Relaxed structures from a DFT study of Cl at the Σ5 (001) twist grain boundary in fcc Cu

They can include metastable forms and reference structures, such as a clean host or a free molecule. Learned potentials proposed many of the starting structures, and made any amorphous part.

A periodic cell (ClCu149), relaxed in r2SCAN with the first 20 atoms held:
150
Lattice="5.6536 5.6536 0 -5.6536 5.6536 0 -2.8221 -0.5261 27.4167" pbc="T T T"
Cu 0.778 2.521 0.184
Cu -0.217 4.824 0.183
Cu -3.695 6.005 0.18
Cu 1.959 6.004 0.18
Cu -1.391 6.999 0.187
Cu 4.263 6.999 0.187
Cu 0.778 8.175 0.184
Cu -0.217 10.479 0.183
Cu -1.39 2.632 25.441
Cu -3.695 3.625 25.447
Cu -5.87 4.803 25.442
Cu -0.216 4.804 25.442
Cu -4.876 7.107 25.445
Cu 0.778 7.106 25.445
Cu -1.39 8.286 25.441
Cu -3.695 9.279 25.447
Cu -2.543 0.307 25.665
Cu -2.543 5.96 25.665
Cu -5.37 3.142 27.379
Cu 0.284 3.142 27.379
Cu -0.886 3.116 1.915
Cu -4.228 4.228 1.916
Cu 1.426 4.228 1.915
Cu -2 5.343 1.914
Cu 3.654 5.342 1.914
Cu -3.112 7.653 1.918
Cu 2.541 7.652 1.917
Cu -0.887 8.77 1.915
Cu 0.272 0.845 1.978
Cu 0.272 6.498 1.979
Cu -1.443 1.409 3.712
Cu 0.825 2.549 3.715
Cu -2.568 3.671 3.723
Cu 3.086 3.671 3.725
Cu -0.307 4.793 3.713
Cu -3.69 5.93 3.714
Cu 1.964 5.93 3.715
Cu -1.444 7.062 3.713
Cu 0.825 8.202 3.713
Cu -0.307 10.446 3.713
Cu 0.248 0.841 5.491
Cu -0.882 3.103 5.503
Cu -4.275 4.235 5.506
Cu 1.379 4.237 5.504
Cu -2.012 5.361 5.501
Cu 3.643 5.366 5.503
Cu 0.247 6.495 5.49
Cu -3.144 7.626 5.502
Cu 2.511 7.628 5.498
Cu -0.883 8.756 5.5
Cu -1.457 1.405 7.285
Cu 0.802 2.541 7.282
Cu -2.585 3.664 7.29
Cu -0.326 4.8 7.291
Cu -3.721 5.929 7.282
Cu 1.93 5.931 7.279
Cu -1.457 7.056 7.283
Cu 0.802 8.187 7.281
Cu -2.59 9.325 7.286
Cu -0.33 10.45 7.291
Cu -0.896 3.092 9.082
Cu -4.293 4.222 9.077
Cu 1.359 4.242 9.084
Cu -2.053 5.366 9.064
Cu 3.607 5.371 9.075
Cu -5.422 6.486 9.055
Cu 0.225 6.5 9.085
Cu -3.162 7.628 9.062
Cu 2.485 7.625 9.06
Cu -0.892 8.743 9.063
Cu 0.823 2.485 10.838
Cu -5.994 4.805 10.807
Cu -0.399 4.822 10.804
Cu -2.589 9.311 10.833
Cu -1.488 1.409 10.864
Cu -2.633 3.632 10.866
Cu -3.725 5.93 10.885
Cu 1.928 5.986 10.883
Cu -1.519 7.067 10.884
Cu 0.793 8.166 10.899
Cu -0.889 3.058 12.571
Cu -4.365 4.253 12.625
Cu 3.699 5.389 12.629
Cu -5.438 6.474 12.64
Cu -0.913 8.853 12.602
Cu -2.086 5.199 12.677
Cu -0.002 6.621 12.736
Cu -3.15 2.016 12.874
Cl 1.2 4.417 12.899
Cu -3.067 7.484 12.863
Cu -5.927 4.805 14.588
Cu -0.378 4.88 14.719
Cu -1.393 2.522 14.819
Cu 2.178 3.635 14.825
Cu -3.557 3.716 14.787
Cu -2.582 6.007 14.844
Cu -4.763 7.12 14.821
Cu -1.326 8.1 14.791
Cu 3.16 6.018 14.864
Cu 0.963 7.165 14.854
Cu 0.316 3.16 16.546
Cu -0.784 0.863 16.582
Cu -3.064 2.019 16.631
Cu -1.936 4.275 16.58
Cu -4.235 5.381 16.565
Cu 1.451 5.379 16.553
Cu -0.784 6.513 16.587
Cu -3.068 7.665 16.612
Cu 0.328 8.821 16.561
Cu -1.891 9.921 16.553
Cu -2.504 0.299 18.354
Cu -1.368 2.575 18.363
Cu -3.643 3.708 18.368
Cu 2.015 3.706 18.354
Cu -5.9 4.833 18.374
Cu -0.24 4.827 18.366
Cu -2.514 5.961 18.354
Cu -4.774 7.097 18.363
Cu 0.882 7.092 18.363
Cu -1.365 8.227 18.358
Cu -0.822 0.878 20.144
Cu -3.082 2.001 20.134
Cu -1.949 4.267 20.138
Cu -4.213 5.397 20.144
Cu 1.443 5.394 20.138
Cu -0.822 6.527 20.137
Cu -3.08 7.659 20.132
Cu -1.949 9.917 20.14
Cu -5.34 3.135 20.154
Cu 0.314 3.135 20.152
Cu -2.526 0.305 21.913
Cu -1.403 2.569 21.922
Cu -3.646 3.697 21.924
Cu -5.917 4.838 21.925
Cu -0.263 4.837 21.923
Cu -2.526 5.96 21.912
Cu -4.783 7.085 21.923
Cu 0.867 7.081 21.922
Cu -1.402 8.219 21.922
Cu -3.646 9.351 21.924
Cu -3.091 1.975 23.716
Cu -5.359 3.131 23.653
Cu 0.294 3.131 23.654
Cu -1.979 4.289 23.717
Cu -4.204 5.402 23.718
Cu 1.45 5.402 23.719
Cu -6.516 6.515 23.712
Cu -0.863 6.514 23.714
Cu -3.09 7.629 23.717
Cu -1.979 9.94 23.716

A periodic cell (ClCu149), relaxed in r2SCAN with the first 20 atoms held:
150
Lattice="5.6536 5.6536 0 -5.6536 5.6536 0 -2.8221 -0.5261 27.4167" pbc="T T T"
Cu 0.778 2.521 0.184
Cu -0.217 4.824 0.183
Cu -3.695 6.005 0.18
Cu 1.959 6.004 0.18
Cu -1.391 6.999 0.187
Cu 4.263 6.999 0.187
Cu 0.778 8.175 0.184
Cu -0.217 10.479 0.183
Cu -1.39 2.632 25.441
Cu -3.695 3.625 25.447
Cu -5.87 4.803 25.442
Cu -0.216 4.804 25.442
Cu -4.876 7.107 25.445
Cu 0.778 7.106 25.445
Cu -1.39 8.286 25.441
Cu -3.695 9.279 25.447
Cu -2.543 0.307 25.665
Cu -2.543 5.96 25.665
Cu -5.37 3.142 27.379
Cu 0.284 3.142 27.379
Cu -0.873 3.109 1.917
Cu -4.214 4.219 1.914
Cu 1.439 4.218 1.913
Cu -1.989 5.334 1.913
Cu 3.665 5.335 1.914
Cu -3.1 7.644 1.918
Cu 2.554 7.646 1.917
Cu -0.874 8.763 1.916
Cu 0.284 0.836 1.978
Cu 0.284 6.489 1.979
Cu -1.42 1.393 3.714
Cu 0.849 2.531 3.715
Cu -2.543 3.655 3.724
Cu 3.11 3.654 3.723
Cu -0.282 4.777 3.713
Cu -3.666 5.914 3.715
Cu 1.987 5.915 3.713
Cu -1.42 7.046 3.713
Cu 0.849 8.185 3.712
Cu -0.282 10.431 3.713
Cu 0.283 0.817 5.493
Cu -0.847 3.078 5.503
Cu -4.239 4.212 5.502
Cu 1.415 4.213 5.5
Cu -1.974 5.341 5.502
Cu 3.678 5.339 5.501
Cu 0.284 6.472 5.494
Cu -3.109 7.604 5.502
Cu 2.544 7.603 5.497
Cu -0.845 8.732 5.5
Cu -1.41 1.369 7.28
Cu 0.847 2.505 7.283
Cu -2.542 3.636 7.287
Cu -0.277 4.765 7.29
Cu -3.679 5.899 7.281
Cu 1.982 5.9 7.28
Cu -1.411 7.027 7.281
Cu 0.852 8.161 7.287
Cu -2.541 9.291 7.284
Cu -0.281 10.421 7.291
Cu -0.851 3.05 9.074
Cu -4.231 4.199 9.08
Cu 1.427 4.205 9.062
Cu -1.971 5.33 9.055
Cu 3.671 5.32 9.084
Cu -5.376 6.457 9.084
Cu 0.294 6.458 9.076
Cu -3.112 7.589 9.062
Cu 2.546 7.58 9.061
Cu -0.85 8.695 9.061
Cu 0.861 2.512 10.832
Cu -5.961 4.7 10.799
Cu -0.287 4.76 10.808
Cu -3.624 5.919 10.839
Cu -1.466 1.37 10.884
Cu -2.544 3.609 10.862
Cu 2.003 5.891 10.898
Cu -1.416 7.026 10.883
Cu 0.884 8.118 10.865
Cu -2.551 9.234 10.882
Cu -0.87 3.144 12.623
Cu -4.196 4.202 12.568
Cu 1.32 4.187 12.603
Cu -1.956 5.31 12.641
Cu 0.26 6.394 12.628
Cu 3.552 5.109 12.731
Cu -0.689 8.676 12.668
Cu -3.145 1.947 12.871
Cl -5.521 6.303 12.908
Cu -2.961 7.686 12.864
Cu -0.267 4.83 14.589
Cu -6.001 4.726 14.713
Cu -3.632 3.714 14.814
Cu 2.097 3.784 14.788
Cu -2.574 5.999 14.826
Cu 0.828 7.201 14.786
Cu -4.746 7.285 14.829
Cu -1.466 8.176 14.843
Cu -1.475 2.607 14.864
Cu 3.032 6.069 14.854
Cu -4.272 5.422 16.544
Cu -0.838 0.903 16.556
Cu -3.132 2.041 16.631
Cu 0.276 3.215 16.555
Cu -1.974 4.321 16.581
Cu 1.375 5.433 16.561
Cu -0.837 6.529 16.567
Cu -3.122 7.694 16.614
Cu 0.266 8.825 16.577
Cu -1.971 9.975 16.587
Cu -2.55 0.334 18.363
Cu -1.409 2.603 18.356
Cu -3.687 3.736 18.362
Cu 1.97 3.74 18.359
Cu -5.938 4.864 18.366
Cu -0.289 4.859 18.374
Cu -2.554 5.987 18.36
Cu -4.82 7.123 18.354
Cu 0.832 7.119 18.369
Cu -1.418 8.249 18.355
Cu -0.853 0.897 20.139
Cu -3.113 2.026 20.134
Cu -5.378 3.156 20.148
Cu 0.28 3.156 20.149
Cu -1.985 4.285 20.141
Cu -4.246 5.42 20.141
Cu 1.408 5.418 20.145
Cu -0.857 6.549 20.144
Cu -3.118 7.681 20.132
Cu -1.981 9.939 20.138
Cu -2.547 0.32 21.912
Cu -1.425 2.581 21.923
Cu -3.671 3.712 21.921
Cu -5.939 4.851 21.923
Cu -0.288 4.85 21.925
Cu -2.55 5.976 21.913
Cu -4.809 7.098 21.922
Cu 0.847 7.099 21.923
Cu -1.426 8.236 21.923
Cu -3.669 9.368 21.922
Cu -3.102 1.984 23.715
Cu -5.372 3.139 23.655
Cu 0.283 3.139 23.654
Cu -1.992 4.294 23.716
Cu -4.216 5.409 23.717
Cu 1.437 5.41 23.717
Cu -6.528 6.521 23.716
Cu -0.874 6.521 23.713
Cu -3.103 7.637 23.715
Cu -1.99 9.948 23.717

A periodic cell (ClCu149), relaxed in r2SCAN with the first 20 atoms held:
150
Lattice="5.6536 5.6536 0 -5.6536 5.6536 0 -2.8221 -0.5261 27.4167" pbc="T T T"
Cu 0.778 2.521 0.184
Cu -0.217 4.824 0.183
Cu -3.695 6.005 0.18
Cu 1.959 6.004 0.18
Cu -1.391 6.999 0.187
Cu 4.263 6.999 0.187
Cu 0.778 8.175 0.184
Cu -0.217 10.479 0.183
Cu -1.39 2.632 25.441
Cu -3.695 3.625 25.447
Cu -5.87 4.803 25.442
Cu -0.216 4.804 25.442
Cu -4.876 7.107 25.445
Cu 0.778 7.106 25.445
Cu -1.39 8.286 25.441
Cu -3.695 9.279 25.447
Cu -2.543 0.307 25.665
Cu -2.543 5.96 25.665
Cu -5.37 3.142 27.379
Cu 0.284 3.142 27.379
Cu -0.876 3.108 1.915
Cu -4.218 4.219 1.913
Cu 1.435 4.22 1.914
Cu -1.991 5.334 1.913
Cu 3.662 5.335 1.913
Cu -3.104 7.645 1.916
Cu 2.549 7.644 1.919
Cu -0.877 8.763 1.916
Cu 0.281 0.837 1.979
Cu 0.282 6.489 1.978
Cu -1.426 1.392 3.714
Cu 0.843 2.533 3.714
Cu -2.549 3.655 3.722
Cu 3.103 3.654 3.722
Cu -0.289 4.776 3.711
Cu -3.672 5.915 3.713
Cu 1.982 5.914 3.715
Cu -1.427 7.047 3.712
Cu 0.841 8.187 3.714
Cu -0.288 10.431 3.713
Cu 0.276 0.819 5.491
Cu -0.854 3.078 5.501
Cu -4.247 4.214 5.501
Cu 1.404 4.213 5.502
Cu -1.984 5.34 5.501
Cu 3.67 5.339 5.501
Cu 0.273 6.471 5.488
Cu -3.119 7.603 5.501
Cu 2.533 7.605 5.499
Cu -0.858 8.734 5.502
Cu -1.423 1.371 7.276
Cu 0.838 2.506 7.284
Cu -2.551 3.637 7.284
Cu -0.293 4.766 7.289
Cu -3.686 5.898 7.284
Cu 1.964 5.901 7.277
Cu -1.423 7.025 7.28
Cu 0.833 8.161 7.277
Cu -2.556 9.292 7.286
Cu -0.289 10.422 7.288
Cu -0.861 3.051 9.07
Cu -4.242 4.19 9.071
Cu 1.402 4.2 9.072
Cu -1.996 5.324 9.074
Cu 3.654 5.331 9.061
Cu -5.382 6.458 9.067
Cu 0.267 6.46 9.066
Cu -3.117 7.581 9.063
Cu 2.53 7.588 9.054
Cu -0.864 8.71 9.063
Cu 0.85 2.47 10.845
Cu -5.964 4.749 10.802
Cu -0.301 4.755 10.819
Cu 0.845 8.127 10.849
Cu -1.457 1.359 10.873
Cu -2.557 3.576 10.877
Cu -3.669 5.885 10.879
Cu 1.982 5.922 10.867
Cu -1.451 7.026 10.887
Cu -2.566 9.278 10.853
Cu -0.731 3.008 12.649
Cu -4.309 4.178 12.573
Cu 1.355 4.275 12.593
Cu -1.923 5.155 12.609
Cu -5.456 6.373 12.583
Cu 0.244 6.453 12.613
Cu -0.814 8.735 12.619
Cu 3.647 5.243 12.651
Cu -3.178 7.727 12.716
Cu -3.096 1.962 12.848
Cl -2.708 6.161 14.513
Cu -5.969 4.843 14.569
Cu -0.135 4.764 14.576
Cu -4.928 7.334 14.707
Cu -1.503 2.607 14.836
Cu -3.693 3.651 14.813
Cu 2.141 3.775 14.767
Cu 3.095 6.055 14.812
Cu 0.875 7.135 14.797
Cu -1.365 8.241 14.868
Cu -0.82 0.901 16.54
Cu -3.111 2.035 16.627
Cu 0.281 3.213 16.552
Cu -1.963 4.284 16.603
Cu -4.291 5.42 16.553
Cu 1.416 5.42 16.552
Cu -0.792 6.525 16.598
Cu -3.13 7.742 16.634
Cu 0.285 8.835 16.574
Cu -1.94 9.979 16.572
Cu -2.549 5.989 18.347
Cu -4.808 7.124 18.349
Cu -2.53 0.334 18.356
Cu -1.396 2.589 18.369
Cu -3.678 3.741 18.358
Cu 1.98 3.747 18.37
Cu -5.931 4.864 18.373
Cu -0.28 4.857 18.37
Cu 0.86 7.119 18.378
Cu -1.4 8.247 18.351
Cu -0.842 0.895 20.146
Cu -3.104 2.029 20.136
Cu -1.977 4.286 20.141
Cu -4.237 5.421 20.147
Cu 1.419 5.417 20.144
Cu -0.848 6.55 20.144
Cu -3.108 7.678 20.135
Cu -1.969 9.936 20.138
Cu -5.366 3.156 20.15
Cu 0.289 3.155 20.152
Cu -2.541 0.32 21.91
Cu -1.419 2.582 21.927
Cu -3.665 3.714 21.923
Cu -5.934 4.85 21.929
Cu -0.281 4.851 21.923
Cu -2.543 5.975 21.912
Cu -4.802 7.098 21.925
Cu 0.853 7.096 21.924
Cu -1.419 8.236 21.924
Cu -3.662 9.368 21.925
Cu -3.098 1.983 23.715
Cu -5.368 3.137 23.654
Cu 0.286 3.139 23.654
Cu -1.988 4.295 23.716
Cu -4.213 5.409 23.718
Cu 1.441 5.41 23.718
Cu -6.525 6.521 23.715
Cu -0.872 6.521 23.714
Cu -3.099 7.637 23.715
Cu -1.988 9.949 23.719

A periodic cell (ClCu149), relaxed in r2SCAN with the first 20 atoms held:
150
Lattice="5.6536 5.6536 0 -5.6536 5.6536 0 -2.8221 -0.5261 27.4167" pbc="T T T"
Cu 0.778 2.521 0.184
Cu -0.217 4.824 0.183
Cu -3.695 6.005 0.18
Cu 1.959 6.004 0.18
Cu -1.391 6.999 0.187
Cu 4.263 6.999 0.187
Cu 0.778 8.175 0.184
Cu -0.217 10.479 0.183
Cu -1.39 2.632 25.441
Cu -3.695 3.625 25.447
Cu -5.87 4.803 25.442
Cu -0.216 4.804 25.442
Cu -4.876 7.107 25.445
Cu 0.778 7.106 25.445
Cu -1.39 8.286 25.441
Cu -3.695 9.279 25.447
Cu -2.543 0.307 25.665
Cu -2.543 5.96 25.665
Cu -5.37 3.142 27.379
Cu 0.284 3.142 27.379
Cu -0.864 3.117 1.917
Cu -4.206 4.227 1.912
Cu 1.449 4.228 1.911
Cu -1.979 5.343 1.915
Cu 3.674 5.343 1.916
Cu -3.091 7.653 1.917
Cu 2.563 7.654 1.916
Cu -0.864 8.77 1.919
Cu 0.295 0.845 1.978
Cu 0.293 6.498 1.977
Cu -1.402 1.41 3.713
Cu 0.868 2.549 3.713
Cu -2.526 3.671 3.723
Cu 3.128 3.671 3.725
Cu -0.263 4.793 3.711
Cu -3.648 5.929 3.714
Cu 2.005 5.932 3.713
Cu -1.402 7.063 3.715
Cu 0.868 8.202 3.713
Cu -0.263 10.448 3.714
Cu 0.311 0.844 5.491
Cu -0.818 3.104 5.501
Cu -4.212 4.235 5.503
Cu 1.442 4.239 5.501
Cu -1.947 5.363 5.501
Cu 3.705 5.367 5.502
Cu 0.31 6.495 5.491
Cu -3.084 7.626 5.5
Cu 2.571 7.628 5.501
Cu -0.817 8.758 5.501
Cu -1.373 1.407 7.283
Cu 0.884 2.541 7.283
Cu -2.503 3.669 7.284
Cu -0.241 4.8 7.29
Cu -3.64 5.928 7.28
Cu 2.013 5.934 7.284
Cu -1.376 7.057 7.278
Cu 0.884 8.189 7.285
Cu -2.505 9.322 7.278
Cu -0.243 10.457 7.288
Cu -3.058 1.976 9.064
Cu -0.8 3.097 9.075
Cu -4.187 4.23 9.067
Cu 1.47 4.234 9.069
Cu -1.935 5.361 9.066
Cu 3.719 5.366 9.064
Cu -5.321 6.506 9.074
Cu 0.324 6.497 9.076
Cu -3.065 7.625 9.056
Cu -0.806 8.748 9.062
Cu -5.883 4.786 10.804
Cu -0.231 4.795 10.819
Cu 2.054 5.944 10.847
Cu -1.364 1.425 10.879
Cu 0.948 2.539 10.879
Cu -2.5 3.644 10.888
Cu -3.602 5.941 10.851
Cu -1.397 7.08 10.869
Cu 0.901 8.182 10.855
Cu -2.491 9.294 10.871
Cu -0.635 3.171 12.606
Cu -4.208 4.282 12.619
Cu 1.511 4.362 12.647
Cu -1.926 5.341 12.612
Cu 3.799 5.294 12.586
Cu -5.31 6.441 12.574
Cu 0.252 6.453 12.594
Cu -3.196 1.921 12.721
Cu -0.72 8.747 12.65
Cu -3.09 7.658 12.848
Cl -1.602 2.394 14.529
Cu -5.962 4.787 14.568
Cu -0.232 4.97 14.575
Cu 2.854 5.841 14.713
Cu 1.931 3.609 14.835
Cu -2.602 5.98 14.796
Cu -4.768 7.071 14.81
Cu 0.761 7.247 14.765
Cu -1.521 8.198 14.813
Cu -3.706 3.739 14.867
Cu -2.017 9.941 16.539
Cu -0.885 0.818 16.555
Cu -3.21 1.978 16.634
Cu 0.254 3.146 16.605
Cu -1.992 4.313 16.598
Cu -4.3 5.392 16.57
Cu 1.323 5.387 16.555
Cu -0.883 6.522 16.553
Cu -3.151 7.651 16.627
Cu 0.208 8.819 16.57
Cu -1.454 2.562 18.35
Cu 3.065 5.955 18.347
Cu -3.712 3.706 18.352
Cu 1.95 3.71 18.37
Cu -5.98 4.829 18.372
Cu -0.319 4.825 18.371
Cu -2.579 5.967 18.375
Cu -4.86 7.086 18.357
Cu 0.787 7.088 18.371
Cu -1.449 8.231 18.358
Cu -0.885 0.873 20.145
Cu -3.144 2.001 20.137
Cu -5.399 3.136 20.149
Cu -2.008 4.259 20.143
Cu -4.27 5.393 20.14
Cu 1.384 5.395 20.142
Cu -0.879 6.527 20.145
Cu -3.144 7.658 20.136
Cu -2.008 9.921 20.145
Cu 0.253 3.13 20.152
Cu -2.567 0.306 21.915
Cu -1.443 2.565 21.924
Cu -3.687 3.697 21.923
Cu -5.956 4.835 21.927
Cu -0.303 4.835 21.923
Cu -2.565 5.96 21.914
Cu -4.826 7.08 21.923
Cu 0.826 7.083 21.926
Cu -1.442 8.22 21.922
Cu -3.687 9.351 21.925
Cu -3.111 1.976 23.716
Cu -5.381 3.13 23.655
Cu 0.273 3.13 23.653
Cu -2 4.287 23.715
Cu -4.225 5.401 23.716
Cu 1.428 5.402 23.716
Cu -6.537 6.513 23.716
Cu -0.885 6.513 23.717
Cu -3.111 7.629 23.716
Cu -1.999 9.94 23.716

A periodic cell (ClCu149), relaxed in r2SCAN with the first 20 atoms held:
150
Lattice="5.6536 5.6536 0 -5.6536 5.6536 0 -2.8221 -0.5261 27.4167" pbc="T T T"
Cu 0.778 2.521 0.184
Cu -0.217 4.824 0.183
Cu -3.695 6.005 0.18
Cu 1.959 6.004 0.18
Cu -1.391 6.999 0.187
Cu 4.263 6.999 0.187
Cu 0.778 8.175 0.184
Cu -0.217 10.479 0.183
Cu -1.39 2.632 25.441
Cu -3.695 3.625 25.447
Cu -5.87 4.803 25.442
Cu -0.216 4.804 25.442
Cu -4.876 7.107 25.445
Cu 0.778 7.106 25.445
Cu -1.39 8.286 25.441
Cu -3.695 9.279 25.447
Cu -2.543 0.307 25.665
Cu -2.543 5.96 25.665
Cu -5.37 3.142 27.379
Cu 0.284 3.142 27.379
Cu -0.864 3.119 1.917
Cu -4.205 4.231 1.912
Cu 1.447 4.232 1.913
Cu -1.979 5.346 1.916
Cu 3.674 5.346 1.915
Cu -3.091 7.659 1.916
Cu 2.563 7.657 1.916
Cu -0.863 8.773 1.918
Cu 0.294 0.848 1.978
Cu 0.295 6.502 1.978
Cu -1.402 1.416 3.715
Cu 0.867 2.556 3.713
Cu -2.524 3.678 3.724
Cu 3.128 3.679 3.725
Cu -0.263 4.801 3.713
Cu -3.647 5.938 3.712
Cu 2.007 5.938 3.715
Cu -1.402 7.07 3.713
Cu 0.87 8.209 3.713
Cu -0.263 10.454 3.713
Cu 0.312 0.853 5.492
Cu -0.818 3.116 5.501
Cu -4.21 4.249 5.501
Cu 1.442 4.247 5.503
Cu -1.947 5.377 5.505
Cu 3.707 5.375 5.504
Cu 0.312 6.506 5.488
Cu -3.083 7.637 5.498
Cu 2.572 7.637 5.503
Cu -0.817 8.767 5.5
Cu -1.372 1.416 7.281
Cu 0.885 2.552 7.285
Cu -2.505 3.683 7.283
Cu -0.239 4.817 7.291
Cu -3.641 5.949 7.287
Cu 2.018 5.942 7.285
Cu -1.373 7.076 7.28
Cu 0.885 8.205 7.283
Cu -2.501 9.336 7.282
Cu -0.243 10.467 7.291
Cu -3.063 1.985 9.062
Cu -0.804 3.126 9.055
Cu -4.174 4.247 9.062
Cu 1.474 4.242 9.076
Cu -1.934 5.389 9.076
Cu 3.723 5.373 9.084
Cu -5.329 6.52 9.082
Cu 0.32 6.523 9.065
Cu -3.058 7.641 9.059
Cu -0.797 8.767 9.084
Cu -1.394 1.476 10.839
Cu -5.831 4.791 10.802
Cu -0.235 4.81 10.809
Cu 2.015 5.957 10.835
Cu 0.915 2.553 10.863
Cu -2.5 3.682 10.883
Cu -3.593 5.98 10.864
Cu -1.367 7.1 10.9
Cu 0.946 8.2 10.883
Cu -2.5 9.283 10.882
Cu -0.785 3.143 12.64
Cu 1.381 4.229 12.626
Cu -1.87 5.357 12.629
Cu 0.336 6.419 12.605
Cu -5.328 6.557 12.57
Cu -4.15 4.408 12.666
Cu -0.581 8.654 12.73
Cu -3.159 2.138 12.865
Cl 3.881 5.223 12.906
Cu -3.074 7.612 12.872
Cu -0.297 4.839 14.591
Cu -5.845 4.761 14.714
Cu -1.464 2.529 14.827
Cu -3.638 3.644 14.842
Cu -2.662 5.937 14.789
Cu 2.902 6.01 14.827
Cu -4.831 7.128 14.815
Cu 0.752 7.204 14.785
Cu 1.924 3.631 14.865
Cu -1.537 8.14 14.856
Cu -0.886 0.834 16.544
Cu -3.158 1.984 16.612
Cu 0.215 3.131 16.583
Cu -1.989 4.269 16.566
Cu -4.288 5.375 16.577
Cu 1.32 5.382 16.555
Cu -0.896 6.483 16.562
Cu -3.16 7.63 16.632
Cu 0.215 8.79 16.585
Cu -2.023 9.923 16.556
Cu -1.449 2.553 18.362
Cu -3.711 3.687 18.354
Cu 1.934 3.696 18.357
Cu -5.98 4.821 18.365
Cu -0.32 4.815 18.374
Cu -2.58 5.941 18.367
Cu 3.068 5.942 18.353
Cu -4.855 7.076 18.363
Cu 0.795 7.078 18.359
Cu -1.451 8.212 18.363
Cu -0.882 0.863 20.141
Cu -3.144 1.991 20.132
Cu -5.4 3.124 20.148
Cu -2.007 4.251 20.143
Cu -4.27 5.382 20.138
Cu 1.384 5.386 20.14
Cu -0.881 6.516 20.145
Cu -3.143 7.649 20.135
Cu -2.01 9.908 20.139
Cu 0.254 3.12 20.153
Cu -2.567 0.299 21.913
Cu -1.444 2.558 21.925
Cu -3.687 3.69 21.921
Cu -5.958 4.828 21.922
Cu -0.303 4.827 21.924
Cu -2.567 5.953 21.913
Cu -4.826 7.073 21.922
Cu 0.827 7.076 21.923
Cu -1.441 8.214 21.922
Cu -3.686 9.345 21.922
Cu -3.112 1.971 23.717
Cu -5.38 3.127 23.653
Cu 0.274 3.126 23.653
Cu -1.999 4.284 23.715
Cu -4.226 5.397 23.716
Cu 1.428 5.398 23.717
Cu -6.537 6.509 23.716
Cu -0.884 6.51 23.716
Cu -3.111 7.626 23.716
Cu -1.999 9.937 23.717
